Relaxed point defects in Ca4GeN4 (P21/c)

Each is one defect in a periodic cell, named by the atoms that it adds and removes. Nearby atoms may have rearranged, and its site needn't be the most stable one. Unless it was free, the lattice is the bulk crystal's, which may come from another functional.

One interstitial Co atom (Ca32CoGe8N32, charge +3, atomic moments summing to 1.8 μB), loosely relaxed in r2SCAN:
73
Lattice="9.232 -6.027 0.011 -9.232 -6.027 -0.011 4.9414 0 -9.947" pbc="T T T"
N 5.621 -1.422 -9.86
N 5.732 -7.481 -9.78
Ca 10.019 -7.6 -9.484
Ca 0.745 -7.544 -9.52
Ge 2.547 -5.21 -9.462
Ge 11.646 -5.203 -9.356
N -1.145 -6.117 -8.889
N 1.571 -3.693 -8.87
Ca 3.861 -2.545 -8.856
N 1.273 -9.776 -8.666
Ca 3.893 -8.474 -8.744
N 8.171 -5.538 -8.369
Ca -3.698 -5.448 -8.448
Ca 5.595 -5.412 -8.443
N 2.468 -6.57 -8.112
N 11.686 -6.562 -8.028
Ca -2.294 -7.999 -7.79
Co 8.885 -4.082 -7.76
Ca 6.987 -8.099 -7.647
Ca 0.319 -5.079 -7.294
N 4.917 -9.544 -6.892
N 4.807 -3.512 -6.887
Ca 2.069 -2.721 -6.572
Ca 1.86 -8.626 -6.501
Ca 9.814 -6.071 -6.531
N -0.6 -9.124 -6.235
N -3.399 -6.676 -6.164
Ca 3.509 -5.638 -6.187
Ca 3.605 -11.595 -6.127
N 5.798 -6.712 -6.142
N -0.638 -2.986 -6.123
Ca 6.607 -4.584 -5.552
Ge 4.829 -8.223 -5.504
Ca -2.607 -4.545 -5.459
Ge 4.862 -2.168 -5.538
N 1.762 -10.605 -5.067
N 1.744 -4.511 -5.115
N 3.186 -7.59 -4.816
N 3.204 -1.53 -4.848
Ca -1.635 -7.497 -4.639
Ca 7.521 -7.525 -4.511
Ge 0.1 -3.807 -4.481
Ge 0.14 -9.931 -4.428
N 5.695 -2.916 -3.957
N 5.627 -8.968 -3.893
Ca 1.386 -6.484 -3.864
N 8.33 -5.388 -3.942
N -0.899 -5.347 -3.907
Ca 1.488 -0.566 -3.631
Ca 3.191 -3.526 -3.481
Ca 3.142 -9.578 -3.405
N 0.003 -8.553 -3.149
N -0.045 -2.487 -3.105
Ca -4.582 -6.963 -2.747
Ca 4.612 -6.972 -2.739
Ca 7.069 -3.955 -2.366
Ca -2.137 -3.961 -2.321
N 2.396 -5.515 -1.901
N -6.846 -5.424 -1.854
Ca -0.766 -6.532 -1.619
Ca 8.463 -6.539 -1.548
N 3.314 -2.303 -1.264
Ca 0.946 -9.579 -1.201
Ca 1.007 -3.445 -1.248
N 3.379 -8.36 -1.136
N -3.185 -5.961 -1.132
N 5.947 -5.92 -1.049
Ge 2.242 -6.972 -0.813
Ge -6.885 -6.829 -0.577
Ca -5.114 -4.503 -0.466
Ca 4.046 -4.456 -0.544
N -0.745 -4.564 -0.199
N -0.944 -10.462 -0.12

One interstitial Co atom (Ca32CoGe8N32, charge +1, atomic moments summing to 1.9 μB), loosely relaxed in r2SCAN:
73
Lattice="9.232 -6.027 0.011 -9.232 -6.027 -0.011 4.9414 0 -9.947" pbc="T T T"
N 5.679 -7.546 -9.824
N 5.617 -1.418 -9.835
Ca 10.053 -7.624 -9.583
Ca 0.774 -7.48 -9.521
Ge 2.573 -5.186 -9.435
Ge 11.709 -5.187 -9.408
N -1.191 -6.047 -8.874
Ca 3.889 -8.51 -8.819
N 8.167 -6.311 -8.844
N 1.575 -3.707 -8.789
Ca 3.861 -2.55 -8.787
N 1.43 -9.718 -8.728
Ca 5.642 -5.517 -8.429
Ca -3.697 -5.447 -8.446
N 2.556 -6.55 -8.105
N 11.679 -6.538 -8.069
Ca 7.057 -8.146 -7.7
Ca -2.349 -7.99 -7.744
Co 0.063 -9.315 -7.592
Ca 0.323 -5.132 -7.248
Ca 9.58 -5.706 -7.053
N 4.863 -3.498 -6.858
N 4.76 -9.495 -6.801
Ca 1.858 -2.614 -6.529
Ca 2.227 -8.597 -6.447
N 5.893 -6.673 -6.17
Ca 3.519 -5.53 -6.183
Ca 3.512 -11.623 -6.145
N -0.811 -9.13 -6.068
N -3.449 -6.645 -6.121
N -0.688 -3.085 -6.092
Ge 4.915 -8.13 -5.463
Ge 4.826 -2.158 -5.499
Ca -2.654 -4.522 -5.43
Ca 6.565 -4.532 -5.433
N 1.734 -10.525 -5.084
N 1.732 -4.507 -5.1
N 3.174 -1.538 -4.825
N 3.292 -7.468 -4.747
Ca -1.684 -7.464 -4.553
Ca 7.594 -7.491 -4.536
Ge 0.108 -9.883 -4.42
Ge 0.082 -3.838 -4.45
N 5.708 -8.895 -3.872
N -0.917 -5.342 -3.859
N 5.637 -2.889 -3.892
Ca 1.427 -6.489 -3.784
N 8.319 -5.341 -3.846
Ca 1.437 -0.485 -3.737
Ca 3.226 -9.569 -3.392
Ca 3.15 -3.529 -3.396
N -0.014 -8.504 -3.137
N -0.002 -2.48 -3.105
Ca -4.647 -6.943 -2.707
Ca 4.575 -6.904 -2.693
Ca -2.117 -3.946 -2.302
Ca 7.052 -3.923 -2.299
N -6.796 -5.467 -1.899
N 2.384 -5.508 -1.824
Ca -0.643 -6.511 -1.573
Ca 8.497 -6.518 -1.564
Ca 1.01 -9.514 -1.241
N 3.366 -8.395 -1.231
Ca 1.023 -3.436 -1.213
N 3.331 -2.302 -1.181
N -3.183 -5.907 -1.119
N 5.978 -5.859 -1.077
Ge -6.888 -6.82 -0.564
Ge 2.39 -6.923 -0.543
Ca -5.122 -4.48 -0.442
Ca 3.998 -4.495 -0.34
N -0.727 -4.529 -0.165
N -0.848 -10.513 -0.148

One interstitial Co atom (Ca32CoGe8N32, charge -1), loosely relaxed in r2SCAN:
73
Lattice="9.232 -6.027 0.011 -9.232 -6.027 -0.011 4.9414 0 -9.947" pbc="T T T"
N 5.709 -7.547 -9.82
N 5.643 -1.422 -9.847
Ca 10.113 -7.626 -9.612
Ca 0.764 -7.546 -9.468
Ge 2.588 -5.185 -9.431
Ge 11.747 -5.165 -9.422
N 8.223 -6.417 -8.862
N -1.203 -6.001 -8.887
N 1.551 -9.676 -8.77
Ca 3.892 -8.534 -8.818
N 1.589 -3.707 -8.779
Ca 3.907 -2.544 -8.775
Ca -3.694 -5.487 -8.44
Ca 5.745 -5.487 -8.437
N 11.745 -6.552 -8.093
N 2.566 -6.539 -8.103
Ca 7.07 -8.173 -7.708
Ca -2.222 -7.998 -7.705
Co -0.031 -9.406 -7.622
Ca 0.337 -5.15 -7.248
Ca 9.601 -5.616 -7.115
N 4.799 -9.505 -6.813
N 4.851 -3.487 -6.837
Ca 2.089 -8.57 -6.489
Ca 1.861 -2.581 -6.537
Ca 3.507 -11.598 -6.156
N 5.904 -6.661 -6.184
Ca 3.539 -5.519 -6.196
N -3.454 -6.625 -6.09
N -0.691 -3.109 -6.087
N -0.766 -8.962 -5.999
Ge 4.908 -8.126 -5.494
Ca 6.63 -4.485 -5.482
Ge 4.83 -2.145 -5.491
Ca -2.643 -4.515 -5.432
N 1.752 -10.493 -5.064
N 1.742 -4.496 -5.102
N 3.287 -7.465 -4.779
N 3.173 -1.521 -4.822
Ca 7.604 -7.468 -4.554
Ca -1.687 -7.434 -4.506
Ge 0.106 -9.819 -4.432
Ge 0.093 -3.829 -4.447
N 5.718 -8.879 -3.893
N 8.333 -5.316 -3.859
N 5.632 -2.897 -3.886
Ca 1.43 -6.487 -3.789
N -0.903 -5.317 -3.822
Ca 1.437 -0.448 -3.745
Ca 3.247 -9.554 -3.416
Ca 3.175 -3.518 -3.392
N -0.018 -8.483 -3.073
N 0.008 -2.464 -3.109
Ca -4.635 -6.934 -2.696
Ca 4.59 -6.883 -2.707
Ca -2.106 -3.927 -2.291
Ca 7.068 -3.909 -2.288
N -6.753 -5.462 -1.915
N 2.413 -5.512 -1.819
Ca -0.625 -6.517 -1.555
Ca 8.495 -6.511 -1.561
N 3.405 -8.403 -1.276
Ca 1.039 -9.523 -1.238
Ca 1.051 -3.427 -1.208
N 3.338 -2.288 -1.231
N -3.176 -5.891 -1.111
N 6.037 -5.893 -1.105
Ge 2.43 -6.95 -0.553
Ge -6.868 -6.816 -0.574
Ca -5.1 -4.48 -0.444
N -0.779 -10.539 -0.167
N -0.705 -4.527 -0.154
Ca 3.989 -4.452 -0.227

One interstitial Co atom (Ca32CoGe8N32, atomic moments summing to 1.1 μB), loosely relaxed in r2SCAN:
73
Lattice="9.232 -6.027 0.011 -9.232 -6.027 -0.011 4.9414 0 -9.947" pbc="T T T"
N 5.682 -7.543 -9.827
N 5.624 -1.426 -9.836
Ca 10.067 -7.619 -9.585
Ca 0.754 -7.524 -9.488
Ge 2.571 -5.186 -9.436
Ge 11.724 -5.178 -9.406
N -1.211 -6.014 -8.88
N 1.499 -9.685 -8.799
Ca 3.879 -8.53 -8.834
N 8.176 -6.331 -8.845
N 1.572 -3.707 -8.785
Ca 3.875 -2.549 -8.779
Ca -3.692 -5.476 -8.441
Ca 5.659 -5.514 -8.427
N 2.563 -6.545 -8.107
N 11.695 -6.547 -8.069
Ca 7.054 -8.156 -7.707
Ca -2.273 -8.011 -7.721
Co 0.046 -9.347 -7.601
Ca 0.321 -5.144 -7.252
Ca 9.594 -5.665 -7.055
N 4.752 -9.499 -6.799
N 4.848 -3.502 -6.845
Ca 2.197 -8.602 -6.474
Ca 1.85 -2.603 -6.533
N 5.892 -6.675 -6.173
Ca 3.516 -5.531 -6.189
Ca 3.507 -11.622 -6.143
N -3.46 -6.644 -6.108
N -0.7 -3.1 -6.095
N -0.846 -9.094 -6.044
Ge 4.906 -8.13 -5.469
Ge 4.819 -2.159 -5.494
Ca -2.66 -4.525 -5.434
Ca 6.572 -4.523 -5.435
N 1.725 -10.527 -5.083
N 1.726 -4.509 -5.106
N 3.282 -7.471 -4.756
N 3.163 -1.536 -4.825
Ca -1.696 -7.464 -4.534
Ca 7.594 -7.489 -4.541
Ge 0.078 -3.843 -4.454
Ge 0.085 -9.866 -4.439
N 5.708 -8.892 -3.877
N -0.925 -5.337 -3.85
N 5.625 -2.897 -3.884
Ca 1.422 -6.492 -3.786
N 8.313 -5.34 -3.826
Ca 1.427 -0.475 -3.732
Ca 3.211 -9.562 -3.4
Ca 3.146 -3.523 -3.397
N -0.012 -8.499 -3.12
N -0.004 -2.486 -3.109
Ca -4.648 -6.943 -2.702
Ca 4.577 -6.905 -2.691
Ca -2.118 -3.942 -2.295
Ca 7.049 -3.915 -2.274
N -6.779 -5.463 -1.908
N 2.398 -5.507 -1.827
Ca -0.646 -6.512 -1.57
Ca 8.48 -6.518 -1.557
Ca 1.017 -9.523 -1.24
N 3.375 -8.393 -1.238
Ca 1.029 -3.432 -1.208
N 3.317 -2.291 -1.216
N -3.186 -5.904 -1.116
N 5.997 -5.879 -1.082
Ge -6.887 -6.816 -0.567
Ge 2.399 -6.923 -0.544
Ca -5.116 -4.479 -0.446
Ca 4.001 -4.463 -0.307
N -0.811 -10.541 -0.155
N -0.725 -4.529 -0.162

One interstitial Co atom (Ca32CoGe8N32, charge +2, atomic moments summing to 2.7 μB), loosely relaxed in r2SCAN:
73
Lattice="9.232 -6.027 0.011 -9.232 -6.027 -0.011 4.9414 0 -9.947" pbc="T T T"
N 5.694 -7.447 -9.782
N 5.639 -1.42 -9.849
Ca 10.034 -7.561 -9.481
Ca 0.759 -7.547 -9.523
Ge 2.547 -5.193 -9.456
Ge 11.679 -5.159 -9.369
N -1.133 -6.1 -8.886
N 1.577 -3.675 -8.861
Ca 3.865 -2.53 -8.855
N 1.318 -9.771 -8.721
Ca 3.877 -8.482 -8.742
N 8.131 -5.799 -8.64
Ca -3.705 -5.435 -8.456
Ca 5.578 -5.422 -8.414
N 2.453 -6.552 -8.11
N 11.75 -6.54 -8.042
Ca -2.301 -7.98 -7.781
Co 8.671 -4.219 -7.843
Ca 7.003 -8.077 -7.662
Ca 0.328 -5.06 -7.299
N 4.929 -9.558 -6.896
N 4.769 -3.506 -6.854
Ca 1.755 -8.676 -6.554
Ca 9.852 -6.023 -6.633
Ca 2.096 -2.723 -6.558
N -0.69 -9.259 -6.258
Ca 3.487 -5.664 -6.179
Ca 3.618 -11.587 -6.117
N -3.391 -6.679 -6.141
N 5.787 -6.716 -6.122
N -0.637 -2.992 -6.113
Ge 4.815 -8.239 -5.509
Ca 6.559 -4.583 -5.486
Ca -2.597 -4.543 -5.465
Ge 4.861 -2.161 -5.511
N 1.738 -10.628 -5.087
N 1.748 -4.517 -5.108
N 3.156 -7.626 -4.845
N 3.207 -1.517 -4.829
Ca -1.624 -7.513 -4.636
Ge 0.104 -9.972 -4.452
Ca 7.516 -7.534 -4.503
Ge 0.106 -3.817 -4.476
N 5.606 -8.985 -3.89
N -0.896 -5.357 -3.906
N 8.309 -5.409 -3.898
N 5.692 -2.899 -3.919
Ca 1.405 -6.494 -3.826
Ca 1.475 -0.565 -3.634
Ca 3.177 -3.529 -3.46
Ca 3.092 -9.571 -3.417
N 0.029 -8.568 -3.197
N -0.033 -2.503 -3.096
Ca 4.587 -6.991 -2.704
Ca -4.583 -6.935 -2.742
Ca -2.13 -3.959 -2.322
Ca 7.101 -3.947 -2.339
N 2.429 -5.498 -1.897
N -6.838 -5.405 -1.856
Ca -0.729 -6.515 -1.591
Ca 8.475 -6.516 -1.54
N 3.327 -2.276 -1.264
Ca 0.987 -9.496 -1.19
Ca 1.036 -3.444 -1.223
N 3.361 -8.312 -1.07
N -3.177 -5.94 -1.13
N 6.004 -5.931 -1.073
Ge -6.874 -6.81 -0.574
Ge 2.314 -6.843 -0.625
Ca 4.129 -4.432 -0.588
Ca -5.109 -4.463 -0.467
N -0.742 -4.545 -0.192
N -0.882 -10.46 -0.145

One interstitial Co atom (Ca32CoGe8N32, charge +4, atomic moments summing to 2.6 μB), loosely relaxed in r2SCAN:
73
Lattice="9.232 -6.027 0.011 -9.232 -6.027 -0.011 4.9414 0 -9.947" pbc="T T T"
N 5.612 -1.422 -9.863
N 5.756 -7.489 -9.775
Ca 10.029 -7.634 -9.507
Ca 0.741 -7.531 -9.525
Ge 2.546 -5.22 -9.459
Ge 11.664 -5.239 -9.396
N -1.148 -6.126 -8.891
N 1.573 -3.702 -8.864
Ca 3.851 -2.561 -8.863
Ca 3.911 -8.461 -8.755
N 1.258 -9.812 -8.621
Ca -3.7 -5.432 -8.455
Ca 5.589 -5.414 -8.445
N 8.144 -5.384 -8.293
N 2.467 -6.588 -8.11
N 11.659 -6.542 -8.032
Ca -2.357 -7.976 -7.81
Co 8.937 -3.949 -7.746
Ca 6.973 -8.13 -7.642
Ca 0.312 -5.086 -7.286
N 4.891 -9.539 -6.888
N 4.822 -3.508 -6.9
Ca 2.045 -2.725 -6.567
Ca 1.928 -8.607 -6.475
Ca 9.804 -6.041 -6.527
N -0.595 -9.122 -6.23
N -3.401 -6.673 -6.163
N 5.807 -6.713 -6.153
Ca 3.512 -5.624 -6.189
Ca 3.61 -11.6 -6.124
N -0.642 -2.994 -6.125
Ca 6.617 -4.588 -5.575
Ge 4.838 -8.216 -5.499
Ca -2.611 -4.546 -5.451
Ge 4.861 -2.172 -5.543
N 1.76 -10.588 -5.066
N 1.742 -4.51 -5.113
N 3.204 -1.533 -4.856
N 3.201 -7.575 -4.8
Ca -1.648 -7.492 -4.624
Ca 7.522 -7.53 -4.517
Ge 0.098 -3.809 -4.479
Ge 0.164 -9.946 -4.362
N 8.333 -5.391 -3.953
N 5.696 -2.922 -3.967
N 5.634 -8.965 -3.894
Ca 1.382 -6.477 -3.868
N -0.9 -5.348 -3.901
Ca 1.496 -0.583 -3.641
Ca 3.193 -3.53 -3.486
Ca 3.18 -9.588 -3.398
N 0.003 -8.55 -3.135
N -0.046 -2.483 -3.105
Ca 4.619 -6.966 -2.758
Ca -4.58 -6.972 -2.748
Ca 7.052 -3.962 -2.376
Ca -2.142 -3.963 -2.318
N 2.392 -5.522 -1.898
N -6.851 -5.438 -1.859
Ca 8.486 -6.557 -1.575
Ca -0.772 -6.532 -1.622
Ca 0.998 -3.454 -1.252
Ca 0.949 -9.598 -1.2
N 3.391 -8.373 -1.152
N 3.319 -2.321 -1.248
N -3.189 -5.97 -1.127
N 5.935 -5.915 -1.059
Ge 2.234 -7.003 -0.855
Ge -6.889 -6.839 -0.58
Ca -5.117 -4.519 -0.464
Ca 4.022 -4.481 -0.544
N -0.748 -4.575 -0.198
N -0.955 -10.457 -0.128
